Relaxed structures: I-42m Ag2ZnSnS4(001) on Pnma NaMgF3(010)

1 cell of Ag2ZnSnS4(001) on 1 of NaMgF3(010), with [100] along [001]; the film is strained by −0.2% and −3.3% in the plane and +2.1% along its normal. The learned potential PET-MAD placed the film on the substrate, for up to three pairs of terminations. DFT then relaxed up to 6 Å on each side of the interface, with the rest of the substrate held and the rest of the film rigid, and the same atoms of each slab alone.

The interface (8 Ag, 30 F, 10 Mg, 10 Na, 16 S, 4 Sn and 4 Zn atoms), relaxed in r2SCAN+rVV10:
82
Lattice="5.2688 0 0 0 5.4421 0 0 0 56" pbc="T T F"
F 3.044 2.548 7.07
F 4.857 5.267 7.072
Na 2.703 0.33 7.247
Na 5.2 3.05 7.243
F 1.023 1.641 8.615
F 1.608 4.364 8.617
Mg 0.01 0.006 8.971
Mg 2.622 2.728 8.97
F 3.666 1.087 9.349
F 4.236 3.808 9.351
F 0.498 0.169 10.881
Na 5.188 2.422 10.899
F 2.134 2.887 10.88
Na 2.712 5.144 10.896
F 3.683 1.101 12.404
F 4.22 3.822 12.404
Mg 0 0 12.784
Mg 2.634 2.721 12.784
F 1.048 1.62 13.165
F 1.586 4.341 13.165
Na 2.56 0.296 14.672
F 3.143 2.548 14.672
Na 0.074 3.017 14.672
F 4.76 5.269 14.672
F 1.048 1.62 16.18
F 1.586 4.341 16.18
Mg 0 0 16.561
Mg 2.634 2.721 16.561
F 3.683 1.101 16.941
F 4.22 3.822 16.941
F 0.509 0.173 18.449
Na 5.195 2.425 18.449
F 2.125 2.894 18.449
Na 2.708 5.146 18.449
F 3.679 1.097 19.974
F 4.221 3.819 19.962
Mg 0.004 5.437 20.347
Mg 2.629 2.72 20.35
F 1.036 1.629 20.746
F 1.598 4.351 20.737
F 4.8 5.27 22.243
Na 2.561 0.265 22.291
F 3.104 2.573 22.252
Na 0.07 2.981 22.322
F 1.072 1.574 23.878
F 1.547 4.303 23.885
Mg 5.222 0.001 24.148
Mg 2.663 2.708 24.162
F 3.599 1.018 24.384
F 4.207 3.821 24.477
Ag 2.573 5.262 26.175
S 0.075 0.07 26.965
S 2.785 2.75 26.974
Sn 1.317 1.532 28.443
Zn 4.015 4.183 28.393
S 2.712 0.094 29.824
S 5.25 2.907 29.884
Ag 4.003 1.483 31.539
Ag 1.368 4.201 31.536
S 0.089 0.148 33.214
S 2.636 2.801 33.215
Zn 1.357 1.479 34.638
Sn 3.993 4.2 34.639
S 2.647 0.167 36.064
S 0.084 2.803 36.066
Ag 4.003 1.48 37.739
Ag 1.368 4.204 37.743
S 0.001 0.08 39.418
S 2.723 2.869 39.417
Sn 1.358 1.479 40.843
Zn 3.992 4.2 40.842
S 2.718 0.082 42.269
S 0.013 2.888 42.268
Ag 4.003 1.483 43.946
Ag 1.368 4.201 43.943
S 0.087 0.187 45.62
S 2.656 2.785 45.619
Sn 4.005 4.209 47.034
Zn 1.368 1.488 47.091
S 0.328 3.079 48.506
S 2.415 5.337 48.505
Ag 3.998 1.494 48.943

The strained slab of I-42m Ag2ZnSnS4(001) alone (8 Ag, 16 S, 4 Sn and 4 Zn atoms), relaxed in r2SCAN+rVV10:
32
Lattice="5.2688 0 0 0 5.4421 0 0 0 35.84" pbc="T T F"
Ag 1.346 4.181 6.717
S 5.027 0.335 7.156
S 2.941 2.593 7.153
Sn 1.356 1.457 8.626
Zn 3.99 4.179 8.569
S 2.708 0.041 10.042
S 0.011 2.885 10.04
Ag 4 1.458 11.719
Ag 1.366 4.176 11.715
S 0.086 0.122 13.393
S 2.633 2.776 13.394
Zn 1.355 1.454 14.818
Sn 3.99 4.175 14.819
S 2.645 0.142 16.244
S 0.082 2.778 16.245
Ag 4 1.455 17.919
Ag 1.366 4.178 17.922
S 5.268 0.055 19.598
S 2.721 2.844 19.597
Sn 1.356 1.454 21.022
Zn 3.989 4.175 21.021
S 2.716 0.057 22.448
S 0.011 2.863 22.447
Ag 4 1.458 24.125
Ag 1.366 4.176 24.122
S 0.085 0.162 25.799
S 2.654 2.76 25.798
Sn 4.003 4.184 27.213
Zn 1.366 1.463 27.27
S 0.326 3.054 28.685
S 2.412 5.312 28.685
Ag 3.996 1.469 29.123

The interface (8 Ag, 30 F, 10 Mg, 10 Na, 16 S, 4 Sn and 4 Zn atoms), relaxed in r2SCAN+rVV10:
82
Lattice="5.2688 0 0 0 5.4421 0 0 0 56" pbc="T T F"
F 3.749 1.197 6.919
F 4.151 3.922 6.909
Mg 5.191 0.027 7.376
Mg 2.713 2.751 7.377
F 1.153 1.542 7.609
F 1.48 4.262 7.607
Na 2.526 0.273 9.169
Na 0.113 2.989 9.169
F 3.151 2.574 9.253
F 4.751 5.287 9.252
F 1.056 1.612 10.734
F 1.578 4.332 10.733
Mg 2.636 2.719 11.149
Mg 5.268 5.439 11.149
F 3.689 1.108 11.534
F 4.214 3.83 11.54
F 0.509 0.173 13.044
Na 5.195 2.425 13.044
F 2.125 2.894 13.044
Na 2.708 5.146 13.044
F 3.683 1.101 14.551
F 4.22 3.822 14.551
Mg 0 0 14.932
Mg 2.634 2.721 14.932
F 1.048 1.62 15.313
F 1.586 4.341 15.313
Na 2.56 0.296 16.82
F 3.143 2.548 16.82
Na 0.074 3.017 16.82
F 4.76 5.269 16.82
F 1.048 1.62 18.328
F 1.586 4.341 18.328
Mg 0 0 18.708
Mg 2.634 2.721 18.708
F 3.683 1.101 19.089
F 4.22 3.822 19.089
F 0.5 0.17 20.614
Na 5.199 2.415 20.584
F 2.131 2.892 20.61
Na 2.711 5.154 20.608
F 3.683 1.099 22.147
F 4.248 3.8 22.097
Mg 2.645 2.741 22.506
Mg 0.001 5.431 22.528
F 1.063 1.612 22.881
F 1.612 4.361 22.882
Na 0.038 2.995 24.246
Na 2.637 0.395 24.29
F 3.083 2.597 24.41
F 4.776 5.194 24.406
Ag 3.582 3.869 26.503
S 2.094 0.085 27.175
S 0.021 2.404 27.183
Sn 3.708 1.219 28.599
Zn 1.064 3.946 28.6
S 2.377 2.642 30.034
S 5.046 5.258 30.038
Ag 1.078 1.233 31.718
Ag 3.712 3.951 31.714
S 4.98 2.551 33.393
S 2.433 5.34 33.392
Zn 3.701 1.229 34.816
Sn 1.068 3.95 34.818
S 2.428 2.553 36.244
S 4.992 5.359 36.243
Ag 1.078 1.23 37.918
Ag 3.712 3.954 37.921
S 5.067 2.619 39.595
S 2.345 5.272 39.596
Sn 3.702 1.229 41.021
Zn 1.067 3.95 41.02
S 2.357 2.638 42.446
S 5.062 5.274 42.447
Ag 1.078 1.233 44.124
Ag 3.712 3.951 44.121
S 5 2.535 45.797
S 2.431 5.379 45.798
Sn 1.081 3.959 47.212
Zn 3.712 1.238 47.269
S 2.672 2.829 48.684
S 4.759 5.087 48.684
Ag 1.074 1.244 49.122
